Relaxed structures from a DFT study of one Cu atom on free-standing pristine monolayer 1H-MoTe2

They can include metastable forms and reference structures, such as a clean host or a free molecule. Learned potentials proposed many of the starting structures, and made any amorphous part.

A slab (CuMo21Te42, net moment 1 μB), relaxed in r2SCAN+rVV10:
64
Lattice="15.928 3.0653 0 -10.6187 12.2614 0 0 0 18" pbc="T T F"
Te 1.768 1.024 6.616
Te 5.302 1.023 6.608
Te 0 4.081 6.619
Te 3.537 4.083 6.61
Te 7.08 4.09 6.609
Te 10.614 4.087 6.615
Te -1.774 7.143 6.609
Te 8.848 7.147 6.608
Te 12.379 7.145 6.619
Te -5.317 7.161 6.608
Te 1.773 7.157 6.609
Te 5.304 7.154 6.609
Te -7.083 10.228 6.618
Te -3.53 10.22 6.608
Te 0.01 10.216 6.618
Te 3.541 10.217 6.615
Te 7.071 10.219 6.619
Te -1.768 13.289 6.618
Te 14.155 4.071 6.693
Te 1.783 13.291 6.693
Te 5.294 13.293 6.692
Mo 3.531 2.04 8.414
Mo 7.066 2.043 8.403
Mo 0.052 2.061 8.434
Mo 10.574 2.082 8.433
Mo -1.776 5.104 8.413
Mo 1.771 5.118 8.403
Mo 5.306 5.109 8.401
Mo 8.852 5.106 8.413
Mo 12.33 5.126 8.435
Mo -7.083 8.181 8.412
Mo -3.541 8.175 8.402
Mo -0.008 8.165 8.404
Mo 3.539 8.182 8.414
Mo 7.083 8.166 8.403
Mo 10.61 8.187 8.404
Mo -5.298 11.239 8.403
Mo -1.763 11.239 8.412
Mo 1.783 11.183 8.435
Mo 5.296 11.185 8.434
Mo -8.807 11.28 8.435
Mo 3.538 14.305 8.503
Te 1.795 1.04 10.244
Te 5.308 1.022 10.202
Te -3.563 4.119 10.212
Te 0.015 4.12 10.211
Te 3.541 4.094 10.198
Te 7.069 4.088 10.198
Te 10.586 4.103 10.244
Te -1.778 7.15 10.202
Te 5.311 7.145 10.199
Te -5.31 7.161 10.202
Te 1.768 7.153 10.202
Te 8.847 7.154 10.202
Te -7.042 10.22 10.212
Te -3.534 10.215 10.201
Te -0.018 10.185 10.213
Te 3.541 10.186 10.245
Te 7.098 10.187 10.211
Te -1.809 13.282 10.211
Te 14.155 4.224 10.256
Te 1.649 13.215 10.255
Te 5.427 13.216 10.256
Cu 3.538 14.305 11.392

A slab (CuMo21Te42, net moment 1 μB), relaxed in r2SCAN+rVV10:
64
Lattice="15.928 3.0653 0 -10.6187 12.2614 0 0 0 18" pbc="T T F"
Te -3.543 4.095 6.421
Te -0.005 4.073 6.445
Te 3.536 4.091 6.416
Te 7.076 4.085 6.413
Te 10.615 4.085 6.417
Te 1.761 7.144 6.426
Te -5.315 7.164 6.427
Te -1.774 7.151 6.432
Te 5.306 7.156 6.414
Te 8.85 7.153 6.413
Te -7.092 10.229 6.444
Te -3.543 10.221 6.431
Te 0.001 10.218 6.433
Te 3.533 10.213 6.421
Te 7.081 10.218 6.416
Te -5.305 13.282 6.422
Te -1.76 13.282 6.426
Te 1.783 13.288 6.444
Te 1.762 1.021 6.456
Te 14.161 4.084 6.457
Te 5.309 13.289 6.457
Mo 7.086 2.045 8.215
Mo 10.623 2.046 8.228
Mo 3.561 2.06 8.21
Mo -1.775 5.108 8.231
Mo 1.769 5.104 8.228
Mo 5.309 5.112 8.21
Mo 8.843 5.109 8.21
Mo 12.362 5.124 8.211
Mo -3.543 8.178 8.226
Mo -0.002 8.171 8.226
Mo 3.533 8.168 8.215
Mo 7.081 8.173 8.21
Mo 10.614 8.181 8.215
Mo -5.312 11.242 8.231
Mo -1.77 11.241 8.226
Mo 1.771 11.239 8.231
Mo 5.309 11.21 8.211
Mo 8.841 11.243 8.228
Mo -0.003 2.044 8.261
Mo -8.849 11.242 8.26
Mo 3.537 14.304 8.261
Te 5.322 1.031 10.018
Te -0.002 4.1 10.037
Te 3.552 4.097 10.017
Te 7.077 4.091 10.007
Te 10.602 4.095 10.016
Te -5.315 7.153 10.018
Te -1.775 7.155 10.024
Te 1.77 7.15 10.02
Te 5.311 7.152 10.006
Te 8.845 7.15 10.007
Te 12.372 7.162 10.02
Te -7.07 10.213 10.037
Te -3.538 10.22 10.024
Te -0.002 10.214 10.023
Te 3.538 10.201 10.019
Te 7.078 10.201 10.017
Te -1.77 13.286 10.018
Te 1.758 13.277 10.037
Te 1.789 1.036 10.063
Te 14.135 4.099 10.063
Te 5.309 13.259 10.061
Cu 15.926 3.065 11.587

A slab (CuMo21Te42, net moment 1 μB), relaxed in r2SCAN+rVV10:
64
Lattice="15.928 3.0653 0 -10.6187 12.2614 0 0 0 18" pbc="T T F"
Te 5.308 1.056 6.616
Te -3.539 4.114 6.609
Te -0.009 4.112 6.619
Te 3.54 4.114 6.619
Te 7.078 4.115 6.611
Te 10.62 4.122 6.61
Te 14.154 4.119 6.616
Te -5.317 7.186 6.62
Te -1.778 7.193 6.609
Te 1.764 7.175 6.61
Te 5.311 7.189 6.609
Te 8.844 7.187 6.61
Te 3.548 10.248 6.619
Te 7.079 10.249 6.616
Te -3.544 10.26 6.619
Te 0.009 10.252 6.609
Te -1.777 13.316 6.609
Te 1.772 13.32 6.619
Te 1.767 1.038 6.693
Te -7.094 10.259 6.693
Te 5.322 13.323 6.693
Mo -0.058 2.093 8.435
Mo 3.592 2.094 8.434
Mo 7.072 2.073 8.415
Mo 10.606 2.075 8.404
Mo 1.763 5.135 8.413
Mo 8.847 5.141 8.402
Mo 12.392 5.138 8.415
Mo -1.777 5.153 8.405
Mo 5.312 5.151 8.404
Mo -3.544 8.213 8.413
Mo -0.002 8.207 8.403
Mo 3.53 8.196 8.405
Mo 7.078 8.213 8.415
Mo 10.623 8.198 8.404
Mo 5.321 11.215 8.435
Mo 8.836 11.216 8.434
Mo -5.268 11.312 8.435
Mo -1.759 11.271 8.405
Mo 1.775 11.271 8.413
Mo 3.495 14.375 8.434
Mo -8.85 11.272 8.503
Te 5.335 1.073 10.245
Te -3.541 4.121 10.203
Te 7.082 4.126 10.199
Te 10.609 4.12 10.199
Te 14.127 4.134 10.245
Te -0.023 4.151 10.214
Te 3.555 4.152 10.212
Te -5.291 7.154 10.212
Te -1.771 7.193 10.203
Te 1.761 7.181 10.203
Te 5.306 7.184 10.203
Te 8.851 7.178 10.199
Te 0.005 10.246 10.203
Te 3.521 10.217 10.214
Te 7.079 10.217 10.245
Te -3.504 10.253 10.214
Te -1.771 13.315 10.203
Te 1.731 13.314 10.212
Te 1.768 1.191 10.255
Te -6.962 10.182 10.255
Te 5.189 13.247 10.255
Cu -8.851 11.272 11.391

A slab (CuMo21Te42, net moment 1 μB), relaxed in r2SCAN+rVV10:
64
Lattice="15.928 3.0653 0 -10.6187 12.2614 0 0 0 18" pbc="T T F"
Te 1.905 1.131 7.124
Te -0.001 4.233 7.134
Te 14.012 4.186 7.126
Te -6.945 10.144 7.114
Te 5.312 13.106 7.116
Te 1.632 13.212 7.118
Te -3.554 4.122 7.239
Te 3.553 4.136 7.245
Te 10.562 4.07 7.246
Te -1.774 7.173 7.248
Te -3.51 10.206 7.241
Te 3.516 10.191 7.232
Te 7.112 10.181 7.237
Te -5.276 13.267 7.237
Te -1.804 13.271 7.243
Te 7.06 4.088 7.264
Te -5.296 7.135 7.256
Te 8.85 7.138 7.261
Te 1.777 7.175 7.251
Te 5.318 7.166 7.27
Te -0.011 10.201 7.252
Cu 5.31 15.306 8.19
Mo -8.585 11.133 8.949
Mo 3.279 14.193 8.95
Mo 3.589 2.073 9.013
Mo -0.009 2.297 8.952
Mo -1.746 5.121 9.031
Mo 1.741 5.125 9.035
Mo 12.33 5.135 9.014
Mo -7.067 8.198 9.027
Mo -3.535 8.178 9.049
Mo -5.301 11.198 9.025
Mo -1.77 11.239 9.047
Mo 5.313 11.17 9.011
Mo 1.76 11.261 9.025
Mo -0.017 14.26 9.028
Mo 7.071 2.034 9.052
Mo 5.304 5.125 9.06
Mo 8.827 5.098 9.058
Mo 0 8.169 9.051
Mo 3.533 8.188 9.056
Mo 7.103 8.177 9.06
Mo 10.618 8.166 9.054
Te 1.747 1.022 10.692
Te 14.169 4.08 10.695
Te 5.313 13.337 10.654
Te -3.528 4.078 10.832
Te 3.524 4.085 10.832
Te 10.617 4.066 10.826
Te -5.313 7.151 10.835
Te -1.774 7.153 10.843
Te 1.772 7.157 10.849
Te -3.532 10.217 10.843
Te 0.007 10.217 10.834
Te 3.541 10.243 10.836
Te 7.084 10.238 10.836
Te -5.323 13.263 10.828
Te -1.784 13.278 10.846
Te -0.004 4.144 10.882
Te 7.063 4.079 10.856
Te 8.856 7.142 10.86
Te 5.312 7.168 10.854
Te -7.023 10.191 10.886
Te 1.712 13.253 10.884

A slab (CuMo21Te42, net moment 1 μB), relaxed in r2SCAN+rVV10:
64
Lattice="15.928 3.0653 0 -10.6187 12.2614 0 0 0 18" pbc="T T F"
Te -3.538 4.088 6.412
Te -0.003 4.094 6.421
Te 3.534 4.073 6.444
Te 7.076 4.091 6.415
Te 10.616 4.085 6.414
Te 14.155 4.085 6.416
Te 5.3 7.144 6.427
Te -5.308 7.153 6.416
Te -1.776 7.164 6.426
Te 1.766 7.151 6.431
Te 8.846 7.156 6.413
Te -3.553 10.229 6.443
Te -0.003 10.221 6.432
Te 3.541 10.217 6.432
Te 7.072 10.213 6.42
Te -1.765 13.281 6.421
Te 1.78 13.281 6.426
Te 5.322 13.288 6.445
Te 1.772 1.018 6.456
Te 5.302 1.021 6.457
Te -7.08 10.224 6.456
Mo -0.026 2.057 8.21
Mo 7.103 2.061 8.21
Mo -1.776 5.116 8.215
Mo 1.766 5.109 8.231
Mo 5.308 5.102 8.227
Mo 8.847 5.114 8.209
Mo 12.384 5.109 8.21
Mo -3.546 8.178 8.227
Mo -0.003 8.175 8.226
Mo 3.536 8.172 8.226
Mo 7.074 8.168 8.215
Mo 10.621 8.172 8.209
Mo -1.773 11.243 8.231
Mo 1.771 11.241 8.226
Mo 5.311 11.238 8.231
Mo 8.847 11.211 8.21
Mo 0.007 14.304 8.215
Mo 3.542 14.308 8.228
Mo 3.534 2.045 8.26
Mo -8.85 11.239 8.26
Mo -5.31 11.241 8.26
Te -0.016 4.096 10.018
Te 3.537 4.1 10.037
Te 7.092 4.097 10.017
Te 10.616 4.091 10.006
Te 14.141 4.096 10.016
Te -5.31 7.136 10.016
Te 5.309 7.15 10.018
Te -1.775 7.153 10.018
Te 1.765 7.155 10.024
Te 8.851 7.152 10.007
Te 12.384 7.15 10.007
Te -3.531 10.213 10.037
Te 0.001 10.22 10.023
Te 3.538 10.214 10.023
Te 7.077 10.201 10.019
Te -1.757 13.292 10.019
Te 1.77 13.286 10.019
Te 5.297 13.277 10.036
Te 1.746 1.034 10.063
Te 5.328 1.036 10.061
Te -7.08 10.193 10.062
Cu -7.08 12.261 11.588

A slab (CuMo21Te42, net moment 1 μB), relaxed in r2SCAN+rVV10:
64
Lattice="15.928 3.0653 0 -10.6187 12.2614 0 0 0 18" pbc="T T F"
Te -3.529 4.079 7.148
Te 10.601 4.084 7.148
Te 3.531 4.152 7.114
Te 8.852 7.165 7.144
Te -3.485 10.183 7.118
Te 5.26 13.253 7.119
Te 0.02 4.088 7.172
Te 7.057 4.083 7.166
Te 14.164 4.077 7.17
Te -1.762 7.145 7.158
Te -5.293 7.164 7.177
Te 1.763 7.162 7.16
Te 5.31 7.153 7.166
Te -0.004 10.226 7.169
Te 3.54 10.216 7.161
Te 7.079 10.234 7.171
Te -1.793 13.273 7.166
Te 1.763 13.285 7.154
Te 1.776 1.007 7.305
Te -7.08 10.235 7.31
Te -5.359 13.261 7.345
Mo 8.833 5.129 8.943
Mo 12.373 5.098 8.943
Mo 7.082 8.179 8.949
Mo 10.636 8.164 8.945
Mo -0.01 14.295 8.947
Mo -0.053 2.075 8.987
Mo 7.136 2.082 8.99
Mo 3.497 2.325 9.049
Mo -1.761 5.108 8.951
Mo 1.798 5.138 8.976
Mo 5.279 5.109 8.973
Mo -3.496 8.185 8.976
Mo -0.002 8.177 8.956
Mo 3.532 8.177 8.954
Mo -9.068 11.112 9.048
Mo -1.784 11.222 8.978
Mo 1.772 11.245 8.953
Mo 8.853 11.179 8.989
Mo 5.287 11.257 8.972
Mo 3.537 14.273 8.967
Mo -5.08 11.074 9.051
Cu -7.061 12.273 9.809
Te 10.6 4.09 10.733
Te 12.394 7.138 10.739
Te 5.314 7.173 10.747
Te 8.857 7.162 10.741
Te -0.006 4.126 10.765
Te 7.091 4.135 10.764
Te 14.108 4.076 10.756
Te -5.27 7.114 10.758
Te -1.745 7.13 10.76
Te 1.763 7.184 10.761
Te 0.019 10.219 10.752
Te 3.523 10.206 10.755
Te 7.054 10.189 10.764
Te -1.736 13.278 10.77
Te 1.745 13.28 10.752
Te 1.607 1.089 10.874
Te 5.458 1.116 10.884
Te 3.533 4.239 10.885
Te -7.094 10.046 10.875
Te -3.41 10.136 10.886
Te 5.183 13.213 10.868

A slab (CuMo21Te42, net moment 1 μB), relaxed in r2SCAN+rVV10:
64
Lattice="15.928 3.0653 0 -10.6187 12.2614 0 0 0 18" pbc="T T F"
Te -5.188 7.106 7.096
Te 3.393 10.156 7.092
Te 5.332 1.081 7.222
Te 1.76 1.185 7.181
Te -3.523 4.075 7.213
Te -0.003 4.142 7.161
Te 10.609 4.102 7.2
Te 14.173 4.078 7.219
Te 3.566 4.187 7.156
Te 7.077 4.154 7.216
Te 1.763 7.149 7.213
Te -1.752 7.167 7.205
Te 5.319 7.232 7.191
Te 8.854 7.209 7.206
Te -6.959 10.229 7.201
Te -3.472 10.208 7.155
Te -0.026 10.221 7.189
Te -1.79 13.304 7.204
Te 1.683 13.253 7.173
Te 5.165 13.27 7.187
Te 7.057 10.358 7.305
Mo 7.092 2.1 8.998
Mo 10.596 2.05 8.999
Mo -0.045 2.178 8.996
Mo 3.588 2.241 8.995
Mo -1.753 5.13 8.999
Mo 1.772 5.103 8.998
Mo 12.384 5.094 8.999
Mo 5.295 5.215 8.999
Mo 8.867 5.164 8.999
Mo -6.74 8.086 9.001
Mo -3.534 8.189 9
Mo 0.002 8.199 8.999
Mo 3.526 8.208 9
Mo 7.08 8.218 9.001
Mo 10.646 8.214 9
Mo 4.92 11.147 9.001
Mo -5.116 11.236 8.998
Mo -1.767 11.231 8.999
Mo 1.73 11.213 9
Cu -7.714 11.989 8.988
Mo 7.053 12.645 9.003
Mo 3.38 14.265 9
Te 7.057 10.357 10.698
Te 5.33 1.082 10.772
Te 1.759 1.17 10.798
Te -3.522 4.075 10.785
Te -0.002 4.14 10.834
Te 10.609 4.102 10.798
Te 14.174 4.079 10.778
Te 3.564 4.184 10.838
Te 7.077 4.153 10.781
Te 1.763 7.148 10.784
Te -1.752 7.167 10.793
Te 5.318 7.23 10.808
Te 8.855 7.208 10.794
Te -6.956 10.23 10.796
Te -3.473 10.209 10.843
Te -0.027 10.22 10.81
Te -1.792 13.304 10.794
Te 1.682 13.253 10.826
Te 5.161 13.267 10.817
Te -5.187 7.105 10.904
Te 3.392 10.155 10.908

A slab (CuMo21Te42, net moment 1 μB), relaxed in r2SCAN+rVV10:
64
Lattice="15.928 3.0653 0 -10.6187 12.2614 0 0 0 18" pbc="T T F"
Te -0.003 4.144 7.119
Te 7.063 4.079 7.143
Te 8.856 7.141 7.14
Te 5.312 7.168 7.146
Te -7.024 10.192 7.115
Te 1.711 13.252 7.116
Te -3.529 4.076 7.168
Te 3.524 4.087 7.169
Te 10.618 4.065 7.174
Te -5.313 7.151 7.164
Te -1.774 7.15 7.159
Te 1.772 7.158 7.15
Te -3.532 10.217 7.157
Te 0.006 10.215 7.166
Te 3.539 10.243 7.165
Te 7.083 10.237 7.163
Te -5.323 13.263 7.172
Te -1.783 13.278 7.156
Te 1.751 1.023 7.304
Te 14.175 4.078 7.312
Te 5.313 13.336 7.345
Mo 7.07 2.035 8.948
Mo 5.306 5.126 8.94
Mo 8.828 5.097 8.942
Mo 3.532 8.187 8.944
Mo 7.102 8.177 8.939
Mo 10.618 8.167 8.946
Mo 3.589 2.073 8.987
Mo 0.001 2.298 9.05
Mo -1.748 5.117 8.97
Mo 1.74 5.129 8.966
Mo 12.33 5.135 8.987
Mo -7.069 8.198 8.972
Mo -3.536 8.178 8.952
Mo 0.001 8.168 8.95
Mo -5.301 11.197 8.975
Mo -1.771 11.237 8.953
Mo 5.313 11.17 8.988
Mo 1.757 11.26 8.976
Mo -0.015 14.261 8.973
Mo -8.587 11.138 9.05
Mo 3.279 14.185 9.051
Cu 5.306 15.306 9.811
Te 7.061 4.088 10.737
Te -5.297 7.136 10.744
Te 8.85 7.138 10.738
Te 5.318 7.166 10.73
Te -0.013 10.199 10.749
Te -3.556 4.122 10.762
Te 3.553 4.137 10.754
Te 10.563 4.071 10.756
Te -1.775 7.171 10.752
Te 1.777 7.176 10.751
Te -3.511 10.205 10.76
Te 3.515 10.191 10.767
Te 7.112 10.181 10.762
Te -5.276 13.268 10.762
Te -1.804 13.271 10.756
Te 1.907 1.129 10.876
Te 0 4.234 10.868
Te 14.014 4.187 10.875
Te -6.947 10.145 10.883
Te 5.315 13.106 10.883
Te 1.631 13.209 10.885
